Relaxed structures from a DFT study of the aqueous cleavage of the Si-Si bond of Si(OH)2F-SiH3 (a cluster model of silicon) by OH⁻; 3 further explicit waters

They can include metastable forms and fragments. Learned potentials proposed many of the starting structures.

The reactants' complex (1 F, 12 H, 6 O and 2 Si atoms, charge -1, singlet), relaxed in B3LYP-D4 in a continuum of water:
21
pbc="F F F"
O -0.776 -0.091 1.447
Si -1.598 0.567 0.262
O -0.934 1.938 -0.379
F -3.056 1.125 0.783
Si -2.111 -0.936 -1.469
O 0.912 -2.006 0.784
O 1.782 1.837 -0.294
O 1.377 1.142 2.365
O 2.028 -0.724 -1.348
H 0.229 -1.318 1.056
H 0.06 1.959 -0.411
H -2.684 -2.21 -0.951
H -0.884 -1.283 -2.239
H -3.092 -0.367 -2.436
H 0.402 -2.796 0.551
H 1.929 0.951 -0.704
H 1.782 1.658 0.676
H 0.52 0.702 2.076
H 1.39 -0.797 -2.075
H 1.106 1.892 2.916
H 1.621 -1.246 -0.608

The products' complex (1 F, 12 H, 6 O and 2 Si atoms, charge -1, singlet), relaxed in B3LYP-D4 in a continuum of water:
21
pbc="F F F"
O -1.289 -1.31 1.318
Si -1.874 -0.057 0.434
O -2.271 1.147 1.495
F -3.374 -0.514 -0.026
Si 1.975 0.941 1.096
O -0.574 2.882 -1.488
O -1.001 0.369 -0.805
O 0.678 -1.219 -1.994
O 0.358 -3.031 -0.003
H -0.683 -1.951 0.863
H -1.534 1.642 1.884
H 0.783 1.407 1.846
H 1.907 -0.523 0.892
H 3.192 1.265 1.884
H 1.202 -3.133 0.461
H 2.048 1.636 -0.212
H -0.738 1.93 -1.213
H 0.56 -2.446 -0.781
H 0.271 -1.493 -2.829
H 0.352 3.045 -1.257
H 0.012 -0.587 -1.565

An intermediate (1 F, 12 H, 6 O and 2 Si atoms, charge -1, singlet), relaxed in B3LYP-D4 in a continuum of water:
21
pbc="F F F"
O -1.611 1.185 0.87
Si 0.035 1.175 0.455
O 1.113 1.701 1.642
F -0.121 2.849 -0.139
Si 0.722 0.65 -1.736
O -0.956 -2.59 -0.307
O 2.77 -1.458 0.775
O 0.204 -0.506 0.993
O -3.12 -0.771 -0.477
H -2.029 2.044 0.707
H 1.249 2.659 1.623
H 0.987 -0.79 -2.017
H 1.974 1.384 -2.087
H -0.302 1.089 -2.729
H -0.477 -2.712 -1.14
H 3.33 -0.756 1.138
H 1.85 -1.108 0.864
H -0.034 -0.649 1.923
H -0.482 -1.846 0.15
H -2.646 -0.057 0.003
H -2.455 -1.492 -0.511

An intermediate (1 F, 12 H, 6 O and 2 Si atoms, charge -1, singlet), relaxed in B3LYP-D4 in a continuum of water:
21
pbc="F F F"
O -1.014 -2.016 -0.842
Si 0.331 -1.16 -0.556
O 1.494 -2.219 -0.188
F 0.717 -0.4 -1.94
Si -1.921 2.333 -0.061
O 0.195 -0.008 0.584
O 3.677 -1.35 1.065
O -3.207 -0.729 -1.677
O 2.294 0.708 2.203
H -1.829 -1.544 -1.165
H 2.337 -1.904 0.247
H -2.736 3.088 0.98
H -1.527 3.527 -0.921
H -3.112 1.892 -0.921
H -0.474 0.768 0.412
H 4.347 -0.982 0.469
H 3.29 -0.569 1.538
H -3.259 -0.682 -2.645
H 1.484 0.496 1.68
H -3.137 0.203 -1.388
H 2.049 0.55 3.127
